Relaxed point defects in Ba4Nb14O23 (Cmmm)

Each is one defect in a periodic cell, named by the atoms that it adds and removes. Nearby atoms may have rearranged, and its site needn't be the most stable one. Unless it was free, the lattice is the bulk crystal's, which may come from another functional.

One interstitial He atom (Ba8HeNb28O46), relaxed in r2SCAN with the lattice free:
83
Lattice="0.0001 -0.0001 8.3159 -6.1954 -10.4071 -12.4738 24.8747 20.7582 24.9478" pbc="T T T"
O -4.056 -8.321 -6.262
O -2.021 -6.27 -6.267
Nb -6.182 -10.395 -4.18
Nb 0.008 -4.227 -4.18
O -2.071 -4.079 -4.18
O -4.056 -8.321 -2.099
O -2.021 -6.27 -2.094
Nb -1.994 -4.174 -2.101
Nb 0.003 -2.052 -2.101
O 2.124 -2.061 -2.09
Nb 0.008 -4.228 -0.023
O -2.071 -4.082 -0.022
O 0 -2.076 -0.022
O 2.124 -2.061 2.045
Nb -1.994 -4.174 2.057
Nb 0.003 -2.052 2.057
Nb 2.047 0.007 2.053
O 4.246 0.001 2.05
O -0.003 -2.074 4.136
Nb 0.015 0.012 4.136
O 2.141 0.004 4.134
Ba 4.14 2.124 4.144
Ba 8.365 2.112 4.144
O 8.325 4.15 6.13
Nb 2.047 0.007 6.214
O 4.245 0.001 6.205
O 6.277 1.968 6.201
Nb 10.51 4.146 6.213
Nb 6.253 4.211 6.212
O 2.142 0.009 8.292
Ba 8.365 1.921 8.304
Ba 4.143 2.121 8.302
O 10.463 4.024 8.294
O 6.185 4.083 8.292
He 8.373 4.282 8.292
O 12.477 6.292 8.292
O 8.277 6.402 8.294
O 6.278 1.967 10.356
Nb 10.51 4.146 10.375
Nb 6.253 4.211 10.37
Nb 8.189 6.23 10.382
O 10.373 6.23 10.366
Nb 12.45 6.158 10.369
O 12.424 8.391 10.355
O 8.325 4.149 10.455
O 6.21 4.088 12.45
O 12.47 6.291 12.45
O 10.419 4.037 12.452
O 8.284 6.349 12.452
Ba 14.561 8.236 12.459
Ba 10.335 8.269 12.46
Nb 8.189 6.23 14.522
O 10.373 6.23 14.537
Nb 12.45 6.158 14.529
O 12.423 8.391 14.519
O 14.455 10.358 14.517
Nb 16.663 10.362 14.535
Nb 12.439 10.38 14.587
Ba 10.328 8.265 16.618
Ba 14.563 8.253 16.618
O 12.447 10.383 16.584
O 16.563 10.368 16.609
O 18.701 12.453 16.61
Nb 12.439 10.38 18.729
O 14.455 10.36 18.687
Nb 16.662 10.363 18.681
O 16.579 12.437 18.69
Nb 18.701 12.429 18.689
Nb 20.7 14.549 18.687
O 12.447 10.38 20.739
O 16.566 10.362 20.767
O 18.707 12.451 20.767
O 20.789 14.456 20.768
Nb 18.711 14.606 20.767
O 16.579 12.437 22.845
Nb 18.701 12.429 22.847
Nb 20.701 14.549 22.849
O 20.723 16.646 22.85
O 22.762 18.694 22.847
O 20.769 14.458 24.926
Nb 18.687 14.602 24.925
O 20.723 16.646 27.001
O 22.762 18.694 27.004

One interstitial N atom (Ba12NNb42O69), relaxed in r2SCAN with the lattice free:
124
Lattice="-6.2345 -10.4407 0.0015 0 20.8814 -0.0031 0 0.0018 -12.4721" pbc="T T T"
Nb -6.234 -6.185 -12.469
O -6.234 0.018 -12.449
Nb -6.234 6.183 -12.391
Nb -6.234 -8.373 -10.397
Nb -4.251 -6.252 -10.399
Nb -6.234 -4.221 -10.393
O -4.164 -4.148 -10.396
O -2.117 -2.087 -10.408
O -6.234 -1.985 -10.393
Nb -6.234 0.007 -10.445
O -4.226 0.002 -10.386
Nb -2.032 -0.002 -10.39
O -6.234 1.994 -10.371
O -2.116 2.08 -10.393
O -4.156 4.149 -10.388
Nb -6.234 4.215 -10.392
Nb -1.981 4.189 -10.401
Nb -4.235 6.246 -10.401
O -2.069 6.293 -10.398
Nb -6.234 8.357 -10.401
O -4.116 8.354 -10.41
Nb -4.201 10.439 -10.391
O -2.007 10.442 -10.387
O -4.117 12.521 -10.394
O -2.077 14.59 -10.389
Nb -1.998 16.687 -10.403
O -6.234 -8.353 -8.318
O -4.159 -6.342 -8.318
Nb -6.234 -6.188 -8.319
O -6.234 -4.092 -8.317
Ba -4.119 -2.132 -8.329
O -6.234 -0.005 -8.292
O -2.126 -0.005 -8.319
Ba -4.11 2.137 -8.328
O -6.234 4.092 -8.318
O -2.074 4.099 -8.32
Nb -6.234 6.185 -8.32
O -4.159 6.344 -8.323
O -6.234 8.34 -8.322
Ba -2.114 8.308 -8.331
Nb -6.234 10.437 -8.323
O -4.106 10.436 -8.32
Ba -2.123 12.578 -8.33
O -2.073 16.785 -8.324
Nb -6.234 0.005 -6.303
O -4.156 4.15 -6.254
O -2.077 14.591 -6.255
Nb -6.234 -8.376 -6.239
Nb -4.252 -6.251 -6.238
Nb -6.234 -4.222 -6.239
O -4.164 -4.147 -6.24
O -2.117 -2.085 -6.234
O -6.234 -1.984 -6.212
O -4.227 0.004 -6.238
Nb -2.033 0.001 -6.245
O -6.234 1.993 -6.227
O -2.116 2.082 -6.247
Nb -6.234 4.216 -6.241
Nb -1.981 4.19 -6.24
Nb -4.234 6.249 -6.242
O -2.068 6.294 -6.241
Nb -6.234 8.352 -6.244
O -4.116 8.356 -6.235
Nb -4.2 10.442 -6.247
O -2.006 10.445 -6.239
O -4.117 12.522 -6.249
Nb -1.998 16.69 -6.244
Nb -6.234 6.194 -4.276
O -6.234 -8.348 -4.162
O -4.156 -6.34 -4.16
Nb -6.234 -6.187 -4.167
O -6.234 -4.088 -4.155
Ba -4.128 -2.112 -4.186
O -2.129 0.007 -4.165
Ba -4.102 2.123 -4.183
O -6.234 4.092 -4.155
O -2.076 4.101 -4.162
O -6.234 8.343 -4.156
Ba -2.105 8.329 -4.187
O -4.104 10.448 -4.166
Ba -2.13 12.564 -4.185
Nb -6.234 -10.437 -4.146
O -6.234 0.014 -4.126
O -4.139 6.301 -4.145
O -2.093 16.742 -4.147
Nb -6.234 -8.393 -2.081
Nb -4.256 -6.258 -2.083
Nb -6.234 -4.215 -2.081
O -4.159 -4.126 -2.082
O -2.115 -2.108 -2.082
O -6.234 -1.972 -2.067
Nb -6.234 0.003 -2.135
O -4.239 0.009 -2.069
Nb -2.04 0.001 -2.082
O -6.234 2.039 -2.073
O -2.107 2.087 -2.084
O -4.159 4.105 -2.084
Nb -6.234 4.174 -2.072
Nb -1.976 4.183 -2.084
Nb -4.17 6.206 -2.081
O -2.073 6.315 -2.084
N -6.234 6.364 -2.099
O -4.117 8.333 -2.084
Nb -6.234 8.544 -2.085
Nb -4.192 10.442 -2.084
O -1.993 10.449 -2.07
O -4.125 12.528 -2.085
O -2.074 14.546 -2.085
Nb -2.063 16.646 -2.083
Nb -6.234 -10.439 -0.02
O -6.234 -8.349 -0.002
O -4.156 -6.341 -0.005
O -6.234 -4.089 -0.007
Ba -4.129 -2.11 0.001
O -2.127 0.007 0
Ba -4.098 2.117 0
O -6.234 4.075 -0.002
O -2.076 4.1 -0.007
O -4.137 6.3 -0.022
O -6.234 8.338 -0.017
Ba -2.104 8.331 0
O -4.105 10.448 -0.002
Ba -2.135 12.558 -0.001
O -2.095 16.741 -0.023

One interstitial C atom (Ba12CNb42O69), relaxed in r2SCAN with the lattice free:
124
Lattice="-6.2375 -10.4424 -0.0003 0 20.8847 0.0005 0 -0.0003 -12.4768" pbc="T T T"
Nb -6.237 -6.186 -12.466
Ba -4.133 -2.111 -12.47
O -6.237 0.011 -12.454
Ba -4.098 2.118 -12.474
Ba -2.103 8.331 -12.47
Ba -2.137 12.56 -12.473
Nb -6.237 6.192 -12.385
Nb -6.237 -8.373 -10.404
Nb -4.253 -6.256 -10.406
Nb -6.237 -4.225 -10.398
O -4.167 -4.152 -10.399
O -2.117 -2.087 -10.405
O -6.237 -1.987 -10.397
Nb -6.237 0.006 -10.448
O -4.227 0.002 -10.388
Nb -2.03 -0.003 -10.394
O -6.237 1.992 -10.384
O -2.115 2.079 -10.4
O -4.158 4.148 -10.39
Nb -6.237 4.213 -10.399
Nb -1.982 4.187 -10.406
Nb -4.235 6.248 -10.399
O -2.069 6.29 -10.399
Nb -6.237 8.35 -10.396
O -4.118 8.355 -10.405
Nb -4.205 10.44 -10.394
O -2.008 10.444 -10.388
O -4.12 12.521 -10.4
O -2.077 14.591 -10.39
Nb -2.001 16.69 -10.399
O -6.237 -8.354 -8.323
O -4.163 -6.348 -8.323
Nb -6.237 -6.19 -8.323
O -6.237 -4.095 -8.321
Ba -4.123 -2.131 -8.332
O -6.237 -0.003 -8.296
O -2.126 -0.004 -8.321
Ba -4.11 2.136 -8.331
O -6.237 4.09 -8.321
O -2.072 4.094 -8.323
Nb -6.237 6.179 -8.322
O -4.161 6.339 -8.323
O -6.237 8.339 -8.322
Ba -2.113 8.311 -8.332
Nb -6.237 10.438 -8.323
O -4.11 10.438 -8.321
Ba -2.125 12.578 -8.331
O -2.075 16.781 -8.323
Nb -6.237 0.005 -6.305
O -4.158 4.148 -6.254
O -2.077 14.59 -6.254
Nb -6.237 -8.373 -6.242
Nb -4.253 -6.256 -6.241
Nb -6.237 -4.225 -6.244
O -4.167 -4.152 -6.246
O -2.117 -2.087 -6.241
O -6.237 -1.986 -6.217
O -4.228 0.002 -6.243
Nb -2.03 -0.002 -6.247
O -6.237 1.991 -6.226
O -2.115 2.079 -6.245
Nb -6.237 4.213 -6.241
Nb -1.983 4.187 -6.24
Nb -4.235 6.248 -6.247
O -2.069 6.291 -6.246
Nb -6.237 8.35 -6.249
O -4.118 8.356 -6.24
Nb -4.206 10.44 -6.247
O -2.008 10.444 -6.243
O -4.12 12.521 -6.245
Nb -2.001 16.69 -6.247
Nb -6.237 6.193 -4.261
O -6.237 -8.355 -4.163
O -4.159 -6.338 -4.161
Nb -6.237 -6.186 -4.18
O -6.237 -4.09 -4.162
Ba -4.132 -2.113 -4.194
O -2.127 -0.001 -4.166
Ba -4.1 2.118 -4.188
O -6.237 4.084 -4.156
O -2.077 4.104 -4.161
O -4.139 6.311 -4.156
O -6.237 8.342 -4.165
Ba -2.103 8.33 -4.194
O -4.108 10.441 -4.166
Ba -2.136 12.56 -4.187
O -2.097 16.753 -4.155
O -6.237 0.009 -4.129
Nb -6.237 10.434 -4.141
Nb -6.237 -8.413 -2.084
Nb -4.26 -6.25 -2.085
Nb -6.237 -4.217 -2.082
O -4.188 -4.108 -2.085
O -2.128 -2.09 -2.084
O -6.237 -1.97 -2.067
Nb -6.237 -0.005 -2.136
O -4.239 0.029 -2.073
Nb -2.04 0.012 -2.082
O -6.237 2.03 -2.071
O -2.108 2.093 -2.084
O -4.169 4.128 -2.084
Nb -6.237 4.154 -2.08
Nb -1.975 4.192 -2.085
Nb -4.161 6.236 -2.085
C -6.237 6.292 -2.085
O -2.048 6.334 -2.085
O -4.108 8.352 -2.084
Nb -6.237 8.456 -2.084
Nb -4.196 10.455 -2.082
O -1.997 10.471 -2.073
O -4.128 12.535 -2.084
O -2.067 14.57 -2.084
Nb -2.075 16.679 -2.085
O -6.237 -8.355 -0.006
O -4.159 -6.338 -0.009
O -6.237 -4.09 -0.004
O -2.126 -0.001 0
O -6.237 4.083 -0.008
O -2.077 4.104 -0.008
O -4.139 6.311 -0.013
O -6.237 8.342 -0.003
Nb -6.237 10.434 -0.028
O -4.109 10.441 0
O -2.097 16.754 -0.013

One interstitial H atom (Ba12HNb42O69, net moment 1.1 μB), relaxed in r2SCAN with the lattice free:
124
Lattice="-6.2343 -10.431 0.0001 0 20.862 -0.0002 0 0.0001 -12.4649" pbc="T T T"
O -6.233 -0.008 -12.442
Nb -6.233 -8.368 -10.391
Nb -4.246 -6.243 -10.39
Nb -6.233 -4.222 -10.389
O -4.157 -4.149 -10.393
O -2.117 -2.076 -10.392
O -6.233 -1.994 -10.372
Nb -6.233 -0.003 -10.444
O -4.228 -0.001 -10.383
Nb -2.035 0 -10.39
O -6.233 1.99 -10.381
O -2.117 2.077 -10.392
Nb -6.233 4.225 -10.391
O -4.156 4.15 -10.391
Nb -1.987 4.188 -10.39
Nb -4.247 6.242 -10.393
O -2.075 6.282 -10.393
Nb -6.233 8.371 -10.393
O -4.116 8.355 -10.392
Nb -4.198 10.431 -10.39
O -2.004 10.43 -10.384
O -4.115 12.508 -10.392
O -2.076 14.581 -10.391
Nb -1.985 16.673 -10.393
Nb -6.233 -10.431 -8.315
O -6.233 -8.342 -8.315
O -4.155 -6.339 -8.315
Nb -6.233 -6.188 -8.315
O -6.233 -4.095 -8.313
Ba -4.119 -2.13 -8.324
O -6.233 0.002 -8.286
O -2.128 0.001 -8.314
Ba -4.123 2.128 -8.324
O -6.233 4.094 -8.313
O -2.078 4.092 -8.315
Nb -6.233 6.188 -8.315
O -4.156 6.341 -8.315
O -6.233 8.343 -8.315
Ba -2.114 8.301 -8.324
O -4.104 10.432 -8.314
Ba -2.109 12.559 -8.324
O -2.077 16.772 -8.315
Nb -6.233 -0.003 -6.292
Nb -6.233 -8.369 -6.239
Nb -4.246 -6.243 -6.241
Nb -6.233 -4.222 -6.236
O -4.157 -4.15 -6.236
O -2.117 -2.076 -6.238
O -6.233 -1.993 -6.224
O -4.229 -0.001 -6.228
Nb -2.035 0 -6.236
O -6.233 1.989 -6.216
O -2.117 2.077 -6.237
Nb -6.233 4.225 -6.235
O -4.156 4.15 -6.239
Nb -1.987 4.188 -6.241
Nb -4.247 6.242 -6.238
O -2.075 6.282 -6.236
Nb -6.233 8.372 -6.237
O -4.116 8.355 -6.238
Nb -4.198 10.431 -6.236
O -2.004 10.43 -6.228
O -4.115 12.508 -6.238
O -2.076 14.581 -6.239
Nb -1.985 16.673 -6.238
Nb -6.233 -10.428 -4.162
O -6.233 -8.342 -4.162
O -4.152 -6.341 -4.163
Nb -6.233 -6.186 -4.165
O -6.233 -4.091 -4.157
Ba -4.117 -2.128 -4.171
O -2.129 0.003 -4.159
Ba -4.126 2.123 -4.175
O -6.233 4.093 -4.157
O -2.08 4.09 -4.163
Nb -6.233 6.189 -4.162
O -4.156 6.343 -4.16
O -6.233 8.345 -4.16
Ba -2.115 8.303 -4.171
O -4.104 10.434 -4.159
Ba -2.106 12.554 -4.175
O -2.076 16.774 -4.16
O -6.233 -0.007 -4.128
Nb -6.233 -8.366 -2.082
H -6.233 -6.222 -2.083
Nb -4.222 -6.247 -2.083
Nb -6.233 -4.208 -2.08
O -4.153 -4.151 -2.082
O -2.115 -2.077 -2.082
O -6.233 -2.013 -2.067
Nb -6.233 -0.004 -2.135
O -4.231 -0.016 -2.072
Nb -2.036 -0.004 -2.08
O -6.233 1.979 -2.066
O -2.12 2.073 -2.082
Nb -6.233 4.227 -2.08
O -4.154 4.151 -2.082
Nb -2.01 4.184 -2.083
Nb -4.256 6.247 -2.083
O -2.08 6.28 -2.082
Nb -6.233 8.38 -2.083
O -4.117 8.354 -2.082
Nb -4.196 10.427 -2.08
O -2.002 10.415 -2.072
O -4.112 12.504 -2.082
O -2.079 14.582 -2.082
Nb -1.976 16.678 -2.083
Nb -6.233 -10.428 -0.005
O -6.233 -8.342 -0.003
O -4.152 -6.341 -0.002
Nb -6.233 -6.186 0.001
O -6.233 -4.091 -0.004
Ba -4.117 -2.128 -0.012
O -2.129 0.003 -0.003
Ba -4.126 2.123 -0.008
O -6.233 4.093 -0.005
O -2.08 4.09 -0.002
Nb -6.233 6.189 -0.002
O -4.156 6.343 -0.006
O -6.233 8.345 -0.005
Ba -2.116 8.303 -0.012
O -4.104 10.434 -0.004
Ba -2.106 12.554 -0.008
O -2.076 16.774 -0.006

One interstitial B atom (BBa12Nb42O69), relaxed in r2SCAN with the lattice free:
124
Lattice="-6.2465 -10.4486 -0.0004 0 20.8972 0.0008 0 -0.0004 -12.4766" pbc="T T T"
Nb -6.246 -6.195 -12.466
Ba -4.142 -2.112 -12.468
O -6.246 0.005 -12.451
Ba -4.107 2.122 -12.475
Ba -2.102 8.337 -12.467
O -6.246 8.352 -12.474
Ba -2.138 12.571 -12.474
Nb -6.246 6.199 -12.39
Nb -6.246 0.007 -10.451
Nb -6.246 -8.387 -10.404
Nb -4.264 -6.26 -10.404
Nb -6.246 -4.23 -10.398
O -4.173 -4.157 -10.398
O -2.12 -2.085 -10.398
O -6.246 -1.988 -10.392
O -4.235 0.003 -10.389
Nb -2.034 -0.002 -10.396
O -6.246 1.994 -10.385
O -2.117 2.078 -10.4
Nb -6.246 4.219 -10.397
O -4.163 4.155 -10.391
Nb -1.981 4.189 -10.403
Nb -4.239 6.251 -10.395
O -2.071 6.291 -10.397
Nb -6.246 8.362 -10.395
O -4.125 8.363 -10.398
Nb -4.21 10.446 -10.395
O -2.009 10.452 -10.389
O -4.128 12.527 -10.399
O -2.082 14.603 -10.391
Nb -2.005 16.7 -10.394
O -6.246 -8.361 -8.323
O -4.171 -6.353 -8.323
Nb -6.246 -6.198 -8.323
O -6.246 -4.103 -8.321
Ba -4.131 -2.131 -8.333
O -6.246 0 -8.294
O -2.128 -0.004 -8.322
Ba -4.116 2.138 -8.332
O -6.246 4.096 -8.32
O -2.074 4.096 -8.323
Nb -6.246 6.185 -8.322
O -4.167 6.344 -8.323
O -6.246 8.345 -8.322
Ba -2.113 8.318 -8.332
Nb -6.246 10.444 -8.323
O -4.117 10.445 -8.321
Ba -2.128 12.587 -8.332
O -2.078 16.792 -8.322
Nb -6.246 0.007 -6.306
O -4.163 4.154 -6.253
Nb -4.239 6.251 -6.252
O -2.082 14.603 -6.253
Nb -2.005 16.7 -6.251
Nb -6.246 -8.387 -6.242
Nb -4.264 -6.259 -6.243
Nb -6.246 -4.229 -6.243
O -4.173 -4.157 -6.248
O -2.12 -2.086 -6.247
O -6.246 -1.987 -6.218
O -4.236 0.003 -6.241
Nb -2.034 -0.002 -6.246
O -6.246 1.993 -6.222
O -2.116 2.078 -6.246
Nb -6.246 4.218 -6.242
Nb -1.981 4.189 -6.243
O -2.071 6.292 -6.247
Nb -6.246 8.362 -6.25
O -4.125 8.363 -6.247
Nb -4.211 10.446 -6.245
O -2.009 10.452 -6.24
O -4.128 12.527 -6.245
Nb -6.246 6.199 -4.254
O -6.246 -8.362 -4.164
O -4.169 -6.348 -4.162
Nb -6.246 -6.194 -4.179
O -6.246 -4.097 -4.164
Ba -4.141 -2.114 -4.197
O -2.13 -0.004 -4.165
Ba -4.107 2.123 -4.188
O -6.246 4.085 -4.158
O -2.076 4.101 -4.161
O -4.143 6.33 -4.166
Ba -2.103 8.335 -4.197
O -6.246 8.352 -4.171
Nb -6.246 10.441 -4.157
O -4.114 10.445 -4.165
Ba -2.138 12.571 -4.187
O -2.102 16.779 -4.165
O -6.246 0.004 -4.129
Nb -6.246 -8.417 -2.085
Nb -4.277 -6.264 -2.085
Nb -6.246 -4.228 -2.082
O -4.209 -4.117 -2.085
O -2.137 -2.078 -2.084
O -6.246 -1.975 -2.064
Nb -6.246 -0.011 -2.139
O -4.245 0.03 -2.074
Nb -2.045 0.014 -2.082
O -6.246 2.011 -2.065
O -2.112 2.089 -2.084
O -4.167 4.148 -2.084
Nb -6.246 4.151 -2.081
Nb -1.968 4.185 -2.085
B -6.246 6.271 -2.084
Nb -4.146 6.254 -2.085
O -2.035 6.331 -2.084
Nb -6.246 8.426 -2.084
O -4.108 8.371 -2.084
Nb -4.2 10.462 -2.082
O -2 10.478 -2.074
O -4.132 12.537 -2.084
O -2.078 14.597 -2.084
Nb -2.098 16.703 -2.085
O -6.246 -8.362 -0.006
O -4.169 -6.348 -0.008
O -6.246 -4.097 -0.002
O -2.13 -0.004 -0.001
O -6.246 4.086 -0.006
O -2.076 4.101 -0.008
O -4.143 6.331 -0.003
Nb -6.246 10.441 -0.012
O -4.115 10.445 -0.001
O -2.102 16.779 -0.003

One interstitial Fe atom (Ba12FeNb42O69, net moment 3.4 μB), relaxed in r2SCAN with the lattice free:
124
Lattice="6.233 -10.4697 0.007 0.0013 -20.9386 0.0072 -0.0068 0.0043 -12.4853" pbc="T T T"
O 4.157 -27.316 -12.46
Ba 4.116 -23.069 -12.472
O 6.222 -20.943 -12.453
O 6.215 -16.818 -12.473
Nb 0.004 -16.685 -12.474
O -0.002 -14.586 -12.476
O 2.07 -4.092 -12.472
Nb 6.224 -20.939 -10.454
Nb 6.227 -29.341 -10.396
Nb 4.246 -27.204 -10.387
Nb 6.227 -25.184 -10.391
O 4.147 -25.115 -10.397
O 2.113 -23.013 -10.402
O 6.225 -22.934 -10.382
Nb 2.027 -20.934 -10.399
O 4.222 -20.938 -10.391
O 2.11 -18.852 -10.399
O 6.225 -18.943 -10.382
O 4.149 -16.763 -10.39
Nb 1.975 -16.732 -10.398
Nb 6.226 -16.692 -10.401
Nb 4.247 -14.672 -10.406
O 2.073 -14.642 -10.402
O 4.108 -12.55 -10.405
Nb 6.226 -12.526 -10.406
O 1.993 -10.466 -10.393
Nb 4.188 -10.468 -10.402
O 4.106 -8.387 -10.399
O 2.071 -6.291 -10.397
Nb 1.972 -4.198 -10.419
O 6.225 -29.312 -8.315
O 4.142 -27.312 -8.31
O 6.229 -25.056 -8.312
Ba 4.118 -23.07 -8.348
O 2.121 -20.922 -8.323
O 6.219 -20.947 -8.295
Ba 4.104 -18.79 -8.334
O 2.068 -16.835 -8.317
Nb -0.003 -16.685 -8.321
Nb 6.218 -14.716 -8.319
O 4.146 -14.567 -8.327
Ba 2.106 -12.619 -8.334
O 6.218 -12.555 -8.329
O 4.093 -10.468 -8.326
Nb 6.225 -10.462 -8.33
Ba 2.101 -8.343 -8.34
O 0.01 -6.348 -8.319
O 2.069 -4.087 -8.347
Nb 4.266 -27.208 -6.257
O 4.14 -25.115 -6.251
O 2.109 -22.986 -6.287
Nb 6.204 -20.951 -6.318
O 4.103 -12.552 -6.252
Nb 6.215 -12.527 -6.25
Nb 4.199 -10.48 -6.255
Nb 1.971 -4.132 -6.304
Nb 6.22 -29.347 -6.236
Nb 6.215 -25.186 -6.23
O 6.208 -22.937 -6.225
Nb 2.023 -20.922 -6.242
O 4.219 -20.927 -6.234
O 2.105 -18.846 -6.237
O 4.147 -16.767 -6.234
Nb 1.961 -16.732 -6.232
Nb 6.209 -16.679 -6.247
Nb 4.247 -14.671 -6.241
O 2.064 -14.645 -6.232
O 1.992 -10.489 -6.239
O 0.005 -8.483 -6.24
O 4.1 -8.395 -6.237
O 2.087 -6.248 -6.142
O 6.209 -29.311 -4.151
Ba 4.149 -23.029 -4.169
O 2.127 -20.936 -4.16
Ba 4.112 -18.8 -4.167
O 6.215 -16.871 -4.162
O 2.047 -16.836 -4.157
O 4.152 -14.572 -4.16
Ba 2.108 -12.658 -4.167
O 6.215 -12.545 -4.162
O 4.104 -10.491 -4.161
Ba 2.079 -8.685 -4.198
Nb -0.003 -4.206 -4.19
O 2.133 -3.879 -4.205
Nb -0.002 0.003 -4.169
O 4.081 -27.297 -4.144
Nb 6.205 -27.161 -4.145
O 6.21 -25.061 -4.147
O 6.223 -20.948 -4.121
Fe 2.032 -5.815 -3.944
Nb 6.23 -29.348 -2.069
Nb 6.224 -25.188 -2.062
O 6.222 -22.941 -2.051
Nb 6.21 -20.954 -2.102
Nb 2.03 -20.931 -2.073
O 4.222 -20.942 -2.061
O 2.115 -18.851 -2.082
O 4.151 -16.772 -2.074
Nb 1.972 -16.734 -2.078
Nb 6.218 -16.708 -2.069
Nb 4.262 -14.679 -2.082
O 2.076 -14.649 -2.085
O 4.114 -12.557 -2.074
Nb 6.228 -12.529 -2.071
O 1.997 -10.479 -2.076
Nb 4.203 -10.482 -2.066
O 4.114 -8.399 -2.077
Nb 2.001 -4.147 -2.062
Nb 4.263 -27.22 -2.022
O 4.15 -25.109 -2.038
O 2.122 -22.992 -2.048
O 6.217 -18.949 -2.05
O 2.085 -6.351 -1.982
Nb 0.002 -20.937 0.004
O 2.128 -20.927 0.007
O 0.001 -18.847 0.005
Ba 4.109 -18.796 0.001
O 2.082 -16.841 0.005
Nb 6.23 -14.726 0.003
O 4.155 -14.574 0.002
Ba 2.116 -12.623 -0.007
O 6.229 -12.561 0.003
O 4.101 -10.473 0.005
Ba 2.103 -8.349 0
